Relaxed surfaces of Zr5Sn3In12 (I4/m)

Miller indices refer to the conventional cell with roughly a = 9.4 Å, c = 9.7 Å. A slab's termination, or an adsorbate's site, needn't be the most stable one. Unless it was free, the lattice is the bulk crystal's, which may come from another functional.

A (132) slab (60 In, 15 Sn and 25 Zr atoms), relaxed in LDA:
100
Lattice="8.1946 0 0 -3.1043 20.4623 0 0 0 25.1742" pbc="T T F"
In 0.41 3.918 7.219
In 4.774 7.901 7.208
In 0.76 12.087 7.227
Sn 5.211 15.996 7.201
In 1.218 20.232 7.235
Sn 1.202 0.798 7.448
In 3.436 2.878 7.418
In 5.56 4.863 7.42
In -0.423 6.976 7.407
In 1.667 8.978 7.381
Sn 3.851 11.103 7.443
In 5.998 13.047 7.442
In -0.002 15.147 7.386
In 2.034 17.169 7.491
In 4.223 19.2 7.509
Zr 2.605 5.899 7.619
Zr 6.518 1.809 7.719
Zr -1.312 9.986 7.718
Zr 3.011 14.078 7.711
Zr -0.998 18.118 7.66
In 2.819 7.848 9.93
In 4.498 1.655 9.981
Sn 6.679 3.746 10.034
In 3.672 4.678 9.986
In 0.654 5.766 9.979
Sn -0.172 8.776 10.033
In 4.902 9.876 10.027
Zr 1.852 10.956 10.001
In -1.122 11.95 10.038
Sn 1.024 13.991 10.039
In 3.209 16.059 10.029
In 0.225 17.014 10.027
In 5.309 18.055 10.046
In -0.714 20.095 10.009
In 7.634 0.555 10.075
Zr 1.458 2.711 10.079
Zr 5.787 6.814 10.063
In 4.162 12.888 10.052
Zr -1.999 15.064 10.075
Zr 2.275 19.118 10.065
In 5.593 0.614 12.542
Zr 4.672 3.688 12.535
Sn 3.796 6.731 12.549
In 2.947 9.851 12.542
Sn 2.545 1.629 12.587
In 7.692 2.644 12.632
In 1.642 4.708 12.581
In 6.87 5.745 12.601
Zr 0.826 7.796 12.565
In 5.978 8.822 12.593
In -0.1 10.848 12.581
Zr 5.09 11.86 12.587
In 2.086 12.873 12.593
In -0.961 13.87 12.633
In 4.202 14.899 12.581
Zr 1.16 15.925 12.609
Sn -1.81 16.989 12.625
In 3.311 17.976 12.573
In 0.344 19.013 12.593
Zr -2.686 20.033 12.64
Zr 3.632 0.547 15.095
In 5.651 2.704 15.099
Zr -0.289 4.602 15.109
In 4.871 5.666 15.128
In 1.761 6.707 15.147
In 6.971 7.662 15.145
Zr 3.985 8.657 15.099
Sn 0.962 9.73 15.135
In 6.019 10.833 15.123
In 3.107 11.771 15.136
In 5.279 13.845 15.147
Sn 2.158 14.945 15.141
Zr 4.394 16.907 15.111
Sn 3.501 19.975 15.14
In 0.592 1.604 15.193
In 2.7 3.626 15.165
Zr 0.134 12.765 15.173
In -0.833 15.873 15.244
In 1.332 17.955 15.196
In -1.686 19.043 15.189
Zr 6.767 1.45 17.455
Zr 2.983 5.603 17.514
Zr -1.025 9.643 17.463
Zr 3.297 13.735 17.456
Zr -0.619 17.822 17.555
Sn 3.889 2.46 17.726
In 5.958 4.521 17.665
In -0.048 6.552 17.683
In 4.182 10.674 17.732
Sn -1.865 12.618 17.731
In 1.654 0.381 17.756
In 1.988 8.574 17.788
In 0.319 14.743 17.793
In 2.409 16.745 17.768
In 4.621 18.858 17.754
In 0.768 3.489 17.939
In 1.226 11.634 17.947
Sn 4.969 7.725 17.973
In 5.406 15.82 17.967
In 1.576 19.802 17.955

A (001) slab (36 In, 9 Sn and 15 Zr atoms), relaxed in LDA with the first 20 atoms held:
60
Lattice="9.3812 0 0 0 9.3812 0 0 0 27.044" pbc="T T F"
Sn 4.691 0 12.327
In 1.859 0.956 12.343
In 8.426 1.859 12.343
In 5.646 2.832 12.311
In 2.832 3.735 12.311
Sn 0 4.691 12.327
In 6.55 5.646 12.311
In 3.735 6.55 12.311
In 0.956 7.522 12.343
In 7.522 8.426 12.343
Zr 0 0 14.733
In 6.604 0.965 14.733
Zr 3.794 1.864 14.733
In 0.965 2.777 14.733
Zr 7.517 3.794 14.733
Sn 4.691 4.691 14.733
Zr 1.864 5.587 14.733
In 8.416 6.604 14.733
Zr 5.587 7.517 14.733
In 2.777 8.416 14.733
Sn 4.691 0 7.448
In 1.842 0.988 7.353
In 8.393 1.842 7.353
In 5.65 2.834 7.442
In 2.834 3.731 7.442
Sn 0 4.691 7.448
In 6.548 5.65 7.442
In 3.731 6.548 7.442
In 0.988 7.539 7.353
In 7.539 8.393 7.353
Sn 0 0 9.754
In 3.736 1.903 9.774
In 7.478 3.736 9.774
In 1.903 5.645 9.774
In 5.645 7.478 9.774
Zr 6.567 0.896 9.969
Zr 0.896 2.814 9.969
Zr 4.691 4.691 9.963
Zr 8.485 6.567 9.969
Zr 2.814 8.485 9.969
Sn 4.691 0 17.185
In 1.861 0.949 17.162
In 8.432 1.861 17.162
In 5.661 2.838 17.233
In 2.838 3.721 17.233
Sn 0 4.691 17.185
In 6.543 5.661 17.233
In 3.721 6.543 17.233
In 0.949 7.52 17.162
In 7.52 8.432 17.162
Zr 6.637 0.901 19.424
Zr 0.901 2.744 19.424
Zr 8.481 6.637 19.424
Zr 2.744 8.481 19.424
Zr 4.691 4.691 19.459
In 3.779 1.888 19.931
In 7.493 3.779 19.931
In 1.888 5.602 19.931
In 5.602 7.493 19.931
Sn 0 0 19.976

A (101) slab (24 In, 6 Sn and 10 Zr atoms), relaxed in LDA with the first 14 atoms held:
40
Lattice="8.1946 0 0 2.8247 7.6923 0 0 0 28.0704" pbc="T T F"
In 5.578 1.627 11.841
Zr 6.475 6.793 12.205
In 4.484 4.296 12.488
Sn 2.545 1.777 12.847
In 3.431 6.95 13.206
Zr 9.635 4.453 13.489
In 7.707 1.927 13.853
In 8.598 7.179 14.217
Sn 6.642 4.637 14.526
Zr 4.676 2.171 14.871
In 5.559 7.334 15.222
In 3.583 4.834 15.515
In 1.64 2.311 15.869
Zr 10.74 7.497 16.206
In 2.826 3.226 7.63
Sn 1.057 0.726 7.697
In 8.17 3.565 8.415
Zr 10.383 6.139 8.42
In 6.334 1.172 8.523
In 7.39 6.246 8.995
Zr 5.305 3.766 9.519
In 3.462 1.288 9.808
In 4.578 6.536 9.935
In 2.313 3.945 10.538
Zr 8.611 1.357 10.862
Sn 9.47 6.65 11.175
In 7.538 4.088 11.408
In 8.844 4.992 16.611
In 6.736 2.42 16.979
In 7.731 7.617 17.176
Zr 5.796 5.168 17.457
Sn 3.787 2.658 17.96
In 1.653 0.017 18.45
Zr 8.96 2.828 18.76
In 2.755 5.249 18.791
In 7.017 0.393 19.312
Sn 7.889 5.305 19.808
Zr 4.089 0.34 19.948
In 5.847 2.983 20.13
In 5.063 5.809 20.709

A (121) slab (36 In, 9 Sn and 15 Zr atoms), relaxed in LDA with the first 22 atoms held:
60
Lattice="8.1946 0 0 -0.2796 13.4357 0 0 0 26.3727" pbc="T T F"
In 4.882 11.165 11.181
Sn 7.915 10.161 11.346
In 2.753 9.157 11.51
Zr 5.784 8.143 11.769
In 0.625 7.147 11.923
In 3.583 6.122 12.095
Sn 6.642 5.136 12.307
Zr 1.44 4.102 12.506
In 4.484 3.103 12.678
In 7.512 2.095 12.921
In 2.356 1.093 13.091
Zr 5.37 0.112 13.269
In -0.09 12.566 13.446
In 2.948 11.564 13.616
In 5.976 10.557 13.859
Zr 0.825 9.558 14.031
Sn 3.818 8.523 14.23
In 6.878 7.538 14.442
In 1.64 6.512 14.614
Zr 4.676 5.517 14.768
In 7.707 4.503 15.027
Sn 2.545 3.499 15.192
Sn 5.675 2.892 7.387
In 0.45 2.346 7.538
In 6.292 0.164 7.951
In 0.788 12.673 7.996
Zr 3.254 1.295 8.073
Sn 3.803 11.819 8.431
In 1.61 9.728 8.749
In 4.683 8.717 8.784
Zr 6.833 10.795 8.83
In 7.694 7.79 9.179
In 0.33 4.858 9.497
In 5.478 5.772 9.54
Zr 2.552 6.818 9.544
In 3.332 3.853 9.704
Zr 6.523 2.757 10.255
Sn 1.298 1.789 10.391
In 4.389 0.713 10.615
In 7.068 13.198 10.714
Zr 1.854 12.164 10.959
In 5.588 2.499 15.381
Zr 0.391 1.482 15.618
In 3.405 0.477 15.827
In 6.057 12.934 15.897
Sn 0.946 11.898 16.062
Zr 3.949 10.871 16.329
In 7.087 9.852 16.803
Zr 7.927 6.846 16.994
In 4.971 7.892 16.957
In 1.97 8.768 17.108
In 2.744 5.838 17.377
Zr 3.662 2.872 17.714
In 5.779 4.971 17.748
In 0.63 3.887 17.774
Sn 6.552 1.813 18.137
Zr 7.292 12.428 18.382
In 1.59 0.945 18.486
In 4.26 13.108 18.453
In 1.818 11.279 18.761
